Relaxed surfaces of Pu2Ni2Sn (P4/mbm)

Miller indices refer to the conventional cell with roughly a = 7.3 Å, c = 3.7 Å. A slab's termination, or an adsorbate's site, needn't be the most stable one. Unless it was free, the lattice is the bulk crystal's, which may come from another functional.

A (100) slab (8 Ni, 8 Pu and 4 Sn atoms), relaxed in RPBE:
20
Lattice="7.7253 0 0 -3.8627 7.3127 0 0 0 21.5033" pbc="T T F"
Pu -1.931 4.312 7.101
Pu 1.931 4.312 7.101
Ni 0 2.161 7.651
Ni 3.863 2.161 7.651
Sn 0 6.8 8.21
Sn 3.863 6.8 8.21
Ni 0 4.074 9.168
Ni 3.863 4.074 9.168
Pu 1.931 1.803 9.591
Pu 5.794 1.803 9.591
Pu -1.931 5.464 10.628
Pu 1.931 5.464 10.628
Ni 0 0.381 11.034
Ni 3.863 0.381 11.034
Sn 0 3.144 12.02
Sn 3.863 3.144 12.02
Ni 0 5.807 12.591
Ni 3.863 5.807 12.591
Pu 1.931 0.661 13.108
Pu 5.794 0.661 13.108

A (100) slab with Cl added as an adsorbate (1 Cl, 8 Ni, 8 Pu and 4 Sn atoms), relaxed in RPBE with the first 10 atoms held:
21
Lattice="7.7253 0 0 -3.8627 7.3127 0 0 0 21.5033" pbc="T T F"
Pu -1.931 4.312 5.851
Pu 1.931 4.312 5.851
Ni 0 2.161 6.401
Ni 3.863 2.161 6.401
Sn 0 6.8 6.96
Sn 3.863 6.8 6.96
Ni 0 4.074 7.918
Ni 3.863 4.074 7.918
Pu 1.931 1.803 8.341
Pu 5.794 1.803 8.341
Pu -1.929 5.491 9.374
Pu 1.929 5.491 9.374
Ni 0 0.407 9.824
Ni 3.863 0.399 9.83
Sn 0 3.158 10.698
Sn 3.863 3.116 10.765
Ni 0 5.789 11.325
Ni 3.863 5.753 11.265
Pu 1.855 0.693 11.998
Pu 5.871 0.693 11.998
Cl 0 0.786 14.134

A (100) slab with OH added as an adsorbate (1 H, 8 Ni, 1 O, 8 Pu and 4 Sn atoms), relaxed in RPBE with the first 10 atoms held:
22
Lattice="7.7253 0 0 -3.8627 7.3127 0 0 0 21.5033" pbc="T T F"
Pu -1.931 4.312 5.851
Pu 1.931 4.312 5.851
Ni 0 2.161 6.401
Ni 3.863 2.161 6.401
Sn 0 6.8 6.96
Sn 3.863 6.8 6.96
Ni 0 4.074 7.918
Ni 3.863 4.074 7.918
Pu 1.931 1.803 8.341
Pu 5.794 1.803 8.341
Pu -1.941 5.49 9.371
Pu 1.941 5.49 9.371
Ni 0 0.406 9.842
Ni 3.863 0.397 9.809
Sn 3.863 3.168 10.7
Sn 0 3.106 10.774
Ni 0 5.729 11.235
Ni 3.863 5.798 11.341
Pu 2.05 0.699 12.002
Pu 5.675 0.699 12.002
O 3.863 0.673 13.585
H 3.863 0.015 14.302
